Relaxed structures from a DFT study of interstitial H near the interface of SiO2 on Si(001) (model 2)

They can include metastable forms and reference structures, such as a clean host or a free molecule. Learned potentials proposed many of the starting structures, and made any amorphous part.

A periodic cell (H13O168Si334, charge +1), relaxed in HSE06:
515
Lattice="12.1738 12.1738 0 -12.1738 12.1738 0 0.0833 -0.0539 29.9199" pbc="T T T"
H -0.068 8.147 0.073
H 0.059 20.361 0.108
Si -3.133 6.947 0.223
Si -3.003 19.118 0.176
O 8.042 8.087 0.503
Si -5.144 10.743 0.545
Si 7.052 10.885 0.467
Si 4.139 5.269 0.718
O -4.349 7.921 0.689
Si 4.102 17.436 0.679
Si -11.219 12.586 0.835
Si 0.934 12.573 0.83
O -3.57 5.573 0.953
O -3.621 17.906 1.05
Si -2.134 3.022 1.103
Si -1.042 7.761 1.105
Si -2.139 15.213 1.09
O 3.883 18.981 1.09
Si -0.929 19.909 1.101
Si 0.005 4.096 1.217
O 4.004 6.819 1.172
O -10.116 11.432 1.177
O 2.038 11.414 1.171
H -8.644 13.402 1.169
H 3.531 13.396 1.152
Si -7.253 13.92 1.245
Si 4.912 13.941 1.229
Si 0.016 16.267 1.226
Si 10.934 11.646 1.28
Si -1.271 11.658 1.279
Si 7.606 9.022 1.749
O 2.984 9.087 1.928
O 2.981 21.272 1.916
Si -4.866 8.845 1.957
Si -6.016 12.216 2.228
Si 6.151 12.244 2.23
Si -3.443 16.804 2.248
Si 1.128 2.345 2.303
Si -3.455 4.593 2.257
Si 1.127 14.502 2.302
Si -7.428 15.918 2.389
Si 4.731 15.938 2.377
Si 3.548 19.829 2.44
Si -0.18 6.056 2.47
Si 3.446 7.621 2.47
H 6.274 8.307 2.535
Si -1.192 9.663 2.479
Si -9.649 10.565 2.479
Si 2.497 10.556 2.479
Si 9.924 13.326 2.485
Si -2.262 13.35 2.492
Si -0.096 18.222 2.495
Si -1.15 21.817 2.463
Si -6.583 8.008 3.528
Si -5.43 16.421 3.549
Si 6.726 16.445 3.548
Si -3.149 9.189 3.633
Si -7.809 11.493 3.632
Si 4.346 11.499 3.615
Si 7.937 12.843 3.645
Si 2.956 2.997 3.687
Si 1.714 6.645 3.726
Si 9.081 9.184 3.654
Si -4.241 12.83 3.65
Si 2.951 15.177 3.681
Si 1.81 18.843 3.729
Si 5.321 7.895 3.839
Si 0.621 10.219 3.845
Si -1.884 17.611 3.837
Si 0.645 22.4 3.848
Si -0.528 1.817 3.88
Si -1.93 5.451 3.85
Si -0.528 13.985 3.881
Si -6.046 6.126 4.908
Si -7.235 9.714 5.036
Si -3.683 10.991 5.032
Si 8.489 11.001 5.022
Si -8.497 13.333 4.984
Si 3.677 13.342 4.981
Si -4.862 14.638 5.011
Si 7.306 14.654 5.002
Si -6.034 18.201 5.001
Si 2.377 4.82 5.061
Si -2.546 7.354 5.059
Si 4.903 9.791 5.12
Si 0.041 12.105 5.138
Si 2.397 17.002 5.067
Si -2.533 19.492 5.059
Si 0.044 24.284 5.136
Si -1.209 3.651 5.171
Si 1.202 8.426 5.182
Si -1.193 15.816 5.178
Si 1.221 20.598 5.181
Si 4.294 17.648 6.319
Si 4.253 5.447 6.36
Si -4.324 6.701 6.417
Si -0.687 7.883 6.449
Si -9.072 9.091 6.415
Si -5.47 10.358 6.419
Si 6.725 10.369 6.444
Si -1.841 11.535 6.414
Si 10.336 11.536 6.41
Si -10.281 12.733 6.424
Si 1.89 12.736 6.42
Si -6.691 13.997 6.362
Si 5.487 14.002 6.357
Si -3.058 15.2 6.439
Si 9.108 15.203 6.437
Si -4.303 18.869 6.447
Si -0.674 20.057 6.443
Si 0.608 4.261 6.501
Si 3.061 9.091 6.451
Si 0.622 16.44 6.5
Si -6.081 12.181 7.749
Si -7.301 15.806 7.747
Si 4.884 15.83 7.724
Si 1.247 2.389 7.779
Si -3.675 4.871 7.771
Si -0.036 6.084 7.826
Si 3.672 7.265 7.77
Si -4.9 8.527 7.778
Si 7.279 8.526 7.792
Si -1.243 9.726 7.792
Si -9.694 10.916 7.78
Si 2.462 10.931 7.799
Si 6.099 12.197 7.758
Si -2.435 13.36 7.772
Si 9.734 13.363 7.767
Si 1.253 14.567 7.779
Si -3.663 17.031 7.788
Si -0.032 18.257 7.826
Si 3.678 19.44 7.751
Si -1.239 21.898 7.786
Si -0.593 1.769 9.121
Si 3.056 3.022 9.135
Si 1.823 6.708 9.135
Si -6.714 7.913 9.137
Si 5.461 7.912 9.147
Si -3.072 9.115 9.132
Si 9.112 9.117 9.137
Si 0.607 10.331 9.13
Si -7.886 11.567 9.125
Si 4.29 11.569 9.126
Si -4.255 12.753 9.116
Si 7.924 12.76 9.125
Si -0.588 13.945 9.122
Si 3.07 15.207 9.12
Si -5.488 16.416 9.136
Si 6.688 16.419 9.13
Si 1.833 18.886 9.124
Si 0.619 22.502 9.117
Si -1.858 5.455 9.16
Si -1.848 17.628 9.169
Si -1.231 3.592 10.462
Si 2.438 4.867 10.462
Si -6.076 6.095 10.476
Si 6.098 6.092 10.482
Si -2.45 7.312 10.491
Si 1.221 8.533 10.512
Si -7.307 9.753 10.491
Si 4.867 9.756 10.494
Si -3.651 10.941 10.493
Si 8.526 10.943 10.496
Si 0.015 12.132 10.519
Si -8.51 13.365 10.502
Si 3.668 13.375 10.495
Si -4.886 14.555 10.47
Si 7.29 14.564 10.471
Si -1.225 15.764 10.468
Si 2.442 17.044 10.455
Si -2.446 19.486 10.496
Si 1.225 20.705 10.507
Si 0.017 24.3 10.511
Si 0.597 4.243 11.786
Si 4.271 5.476 11.816
Si -4.266 6.726 11.849
Si -5.483 10.365 11.839
Si 6.694 10.366 11.841
Si -3.056 15.126 11.81
Si 9.119 15.129 11.812
Si 0.604 16.418 11.785
Si 4.272 17.652 11.812
Si -0.633 7.934 11.853
Si -9.132 9.185 11.864
Si 3.042 9.184 11.866
Si -1.816 11.497 11.871
Si 10.363 11.497 11.872
Si -10.32 12.73 11.877
Si 1.859 12.734 11.872
Si -6.691 13.957 11.868
Si 5.486 13.96 11.866
Si -4.263 18.9 11.852
Si -0.628 20.109 11.854
Si 1.245 2.436 13.131
Si -3.673 4.819 13.082
Si -0.054 6.064 13.122
Si 3.687 7.332 13.133
Si 1.249 14.61 13.131
Si -3.672 16.99 13.081
Si -0.051 18.238 13.122
Si 3.687 19.507 13.131
Si -4.826 8.598 13.21
Si 7.351 8.598 13.211
Si -2.467 13.302 13.205
Si 9.71 13.303 13.205
Si -7.271 15.825 13.169
Si 4.904 15.828 13.166
Si -1.194 9.717 13.318
Si -9.747 10.938 13.347
Si 2.43 10.941 13.344
Si -6.144 12.119 13.261
Si 6.033 12.122 13.26
Si -1.192 21.891 13.321
Si -0.578 1.789 14.439
Si 1.799 6.735 14.363
Si -0.577 13.96 14.433
Si 1.8 18.911 14.364
Si 3.079 3.033 14.485
Si -1.904 5.416 14.453
Si -6.659 7.957 14.498
Si 5.518 7.956 14.497
Si 3.083 15.207 14.484
Si -5.43 16.432 14.515
Si 6.743 16.434 14.515
Si -1.902 17.589 14.45
Si -4.305 12.682 14.588
Si 7.871 12.684 14.589
Si -3.042 9.162 14.69
Si 9.134 9.162 14.693
Si -7.911 11.495 14.745
Si 4.266 11.494 14.742
Si 0.6 10.341 14.757
Si 0.599 22.515 14.763
Si 2.543 4.979 15.667
Si 2.546 17.154 15.665
Si -1.204 3.591 15.764
Si -5.818 6.199 15.793
Si -2.774 7.107 15.846
Si -4.775 14.607 15.836
Si 7.399 14.61 15.837
Si -1.203 15.762 15.759
Si -5.817 18.372 15.792
Si -2.773 19.279 15.847
Si -8.513 13.455 15.948
Si 3.664 13.454 15.944
Si -0.023 0.143 16.003
Si 1.157 8.341 15.957
Si -0.023 12.315 15.999
Si 1.156 20.514 15.962
Si -7.316 9.562 16.104
Si 4.861 9.563 16.102
Si -3.689 10.976 16.142
Si 8.487 10.979 16.145
O -4.305 6.65 16.408
O -4.304 18.823 16.408
Si 0.61 4.482 16.926
Si 0.613 16.651 16.918
Si 4.227 6.03 16.994
Si 4.226 18.203 16.998
Si -0.694 7.281 17.104
Si -0.693 19.449 17.108
Si -2.07 12.438 17.223
Si 10.103 12.444 17.227
Si -6.612 14.16 17.178
Si 5.561 14.16 17.177
Si -2.824 14.762 17.164
Si 9.348 14.766 17.169
Si 3.211 8.213 17.265
Si -10.386 13.096 17.331
Si 1.791 13.091 17.324
Si 3.209 20.385 17.27
Si -5.429 9.958 17.529
Si 6.745 9.961 17.531
O -0.061 5.847 17.563
O -0.059 18.013 17.56
O -6.857 15.512 18.045
O 5.309 15.51 18.045
H -10.018 11.969 18.222
H 2.157 11.964 18.216
O -6.159 13.022 18.233
O 6.016 13.023 18.233
Si 1.462 3.013 18.495
O -0.85 8.068 18.505
Si 1.461 15.18 18.485
O -0.848 20.223 18.517
O -3.05 3.352 18.629
O -3.048 15.521 18.623
Si 4.274 4.406 18.668
Si 4.268 16.578 18.67
O 3.001 8.501 18.871
O 2.995 20.671 18.877
O 2.898 3.613 18.998
Si -6.154 11.611 19.003
Si 6.016 11.614 19.004
O 2.891 15.786 19.003
O 9.942 10.157 19.139
O -2.253 10.157 19.154
Si -4.894 8.399 19.34
Si 7.28 8.405 19.345
O -3.344 7.853 19.413
Si -1.682 11.65 19.383
Si 10.5 11.653 19.384
O -3.343 20.037 19.423
O -5.922 7.133 19.484
O 6.255 7.137 19.488
Si -1.93 8.635 19.536
Si -1.924 20.812 19.539
O -7.64 11.374 19.609
O 4.527 11.38 19.606
O 0.497 2.959 19.793
O -0.116 11.688 19.844
O 0.478 15.115 19.769
O -0.109 23.873 19.847
O 4.878 4.945 20.064
O 4.875 17.115 20.067
O -5.108 11.699 20.239
O 7.059 11.701 20.243
Si -3.27 15.377 20.224
Si 8.909 15.375 20.231
Si 2.941 8.32 20.48
O 7.902 14.15 20.51
O -4.276 14.151 20.506
Si 2.941 20.492 20.486
Si 5.382 6.366 20.634
H -5.113 9.219 20.552
H 7.056 9.225 20.555
O -2.528 12.24 20.631
O 9.643 12.227 20.632
Si 5.382 18.537 20.634
O -9.838 12.199 20.785
O 2.32 12.197 20.78
O -1.846 2.881 20.926
O 1.446 7.904 20.926
Si 3.646 11.271 20.95
O -1.855 15.071 20.932
O -3.934 16.667 20.948
O 1.447 20.08 20.941
O -3.916 4.492 20.965
O 4.074 7.265 20.982
O -1.197 8.643 20.963
Si -8.516 11.268 20.956
Si -4.053 12.635 21.012
Si 8.121 12.632 21.014
O 4.075 19.436 20.985
O -1.192 20.832 20.967
Si -0.267 2.762 21.19
O -8.927 9.732 21.184
O 3.242 9.734 21.181
Si -11.412 12.113 21.161
Si 0.747 12.11 21.159
Si -0.273 14.937 21.176
Si 0.031 7.903 21.71
O 0.173 13.496 21.748
Si 0.029 20.086 21.72
O 0.187 1.321 21.756
O -0.444 6.368 21.81
O -0.456 18.554 21.816
O -5.854 5.992 21.909
O -5.86 18.166 21.914
O -7.621 11.71 22.216
O 4.531 11.724 22.212
O 0.11 3.848 22.305
O 0.639 10.993 22.293
O 0.131 16.032 22.273
Si -4.831 16.958 22.279
Si 7.352 16.965 22.288
O 0.659 23.163 22.288
H -4.233 12.499 22.459
H 7.941 12.496 22.46
O -5.59 15.595 22.737
O 6.592 15.601 22.744
Si -0.161 17.456 22.946
Si -0.16 5.286 22.958
O 0.129 8.634 23.161
O 0.122 20.817 23.172
O -3.911 17.384 23.548
O -3.915 5.232 23.562
Si 0.056 10.204 23.554
Si 0.062 22.391 23.553
O 1.16 5.773 23.727
O -7.197 13.743 23.73
O 4.989 13.736 23.74
O 1.151 17.949 23.725
O -1.454 10.731 23.806
O 10.729 10.766 23.789
Si -7.562 12.178 23.753
Si 4.606 12.176 23.75
O -1.353 5.319 24.03
O -1.354 17.456 24.017
Si -6.064 14.82 24.077
Si 6.118 14.821 24.08
O -9.008 11.91 24.422
O 3.168 11.916 24.439
Si -2.749 4.809 24.609
O -6.444 11.397 24.602
O 5.726 11.362 24.567
Si -2.75 16.947 24.591
O -2.621 3.197 24.727
O -2.624 15.337 24.723
O -3.961 10.615 24.786
O 8.227 10.653 24.768
O -4.848 14.042 24.826
O 7.339 14.043 24.821
O 0.986 10.486 24.856
O 0.98 22.676 24.862
O 3.249 5.266 25.033
O 5.651 6.346 24.987
O -5.861 8.879 24.959
O 6.381 8.862 24.988
Si -2.446 11.086 25.03
Si 9.744 11.117 25.017
O 3.234 17.394 25.021
O 5.608 18.526 24.958
O -6.705 15.916 25.065
O 5.477 15.914 25.07
Si 1.663 5.426 25.203
O -2.524 12.702 25.22
O 9.671 12.731 25.225
Si 1.651 17.576 25.196
Si -5.448 10.389 25.347
Si 6.747 10.394 25.328
Si -3.344 14.082 25.434
Si 8.841 14.109 25.43
Si 4.755 5.103 25.503
Si -9.778 10.987 25.488
Si 2.394 10.977 25.491
Si 4.742 17.27 25.492
O 0.98 16.155 25.633
O 0.994 4.011 25.66
Si -6.136 7.601 25.885
Si 6.08 7.592 25.917
O -8.869 9.715 25.899
O 3.317 9.71 25.895
O -2.991 5.473 26.07
O -3.002 17.609 26.05
O 1.277 6.654 26.191
O -1.863 10.19 26.241
O 10.326 10.207 26.219
O 1.277 18.796 26.198
O -9.233 14.621 26.511
O 2.91 14.614 26.568
O -4.809 7.252 26.736
Si 1.427 2.926 26.786
O 0.453 13.736 26.847
Si 1.383 15.084 26.783
O -4.784 19.403 26.795
O 0.476 1.592 26.865
O -7.331 7.903 26.927
O 4.868 7.909 26.936
O 2.138 11.75 26.883
O -10.016 11.78 26.873
O -5.52 10.551 26.977
O 6.664 10.594 26.954
O -3.402 14.388 27.018
O 8.77 14.426 27.012
O 4.744 5.148 27.121
H -8.509 14.783 27.122
O 4.732 17.33 27.109
H 3.628 14.828 27.168
Si -3.907 6.033 27.28
Si -8.448 8.994 27.291
Si 3.738 8.991 27.287
Si -3.886 18.154 27.284
O -0.145 8.523 27.516
O -0.152 20.686 27.499
Si 1.093 7.445 27.588
Si -1.045 9.887 27.585
Si 1.088 19.606 27.584
Si -1.023 22.068 27.557
Si -11.249 12.421 27.681
Si 0.906 12.405 27.684
O -4.867 16.959 27.788
O 7.299 16.996 27.773
O -0.141 23.395 27.849
O 2.438 8.292 27.939
O -0.172 11.221 27.871
O 2.422 20.464 27.935
O -6.766 15.083 28.109
O 5.428 15.105 28.098
O 1.289 3.694 28.186
O 1.166 15.864 28.166
Si -6.407 16.669 28.166
Si 5.765 16.696 28.156
O -7.754 10.037 28.331
O 4.437 10.041 28.322
Si 5.814 10.903 28.315
O -6.691 12.457 28.292
O 5.43 12.485 28.258
Si -6.348 10.861 28.36
O -3.043 6.592 28.537
O -2.888 12.334 28.523
O 9.377 12.383 28.488
Si -3.307 13.895 28.536
Si 8.877 13.922 28.522
O -2.953 18.656 28.521
O 0.906 6.284 28.72
O 0.899 18.454 28.727
O -2.164 9.797 28.778
O -2.145 21.998 28.752
Si 5.842 13.848 29.036
Si -6.322 13.836 29.057
O -10.881 12.903 29.186
O 1.285 12.898 29.184
Si 1.321 4.817 29.32
O 7.442 13.917 29.261
O -4.729 13.986 29.29
Si 1.302 16.973 29.306
O -2.359 2.707 29.416
O -2.323 14.837 29.407
Si -2.78 11.098 29.599
Si 9.458 11.149 29.559
O -6.692 17.298 29.618
O 5.472 17.309 29.611
O 2.859 16.928 29.791
O 2.854 4.836 29.874
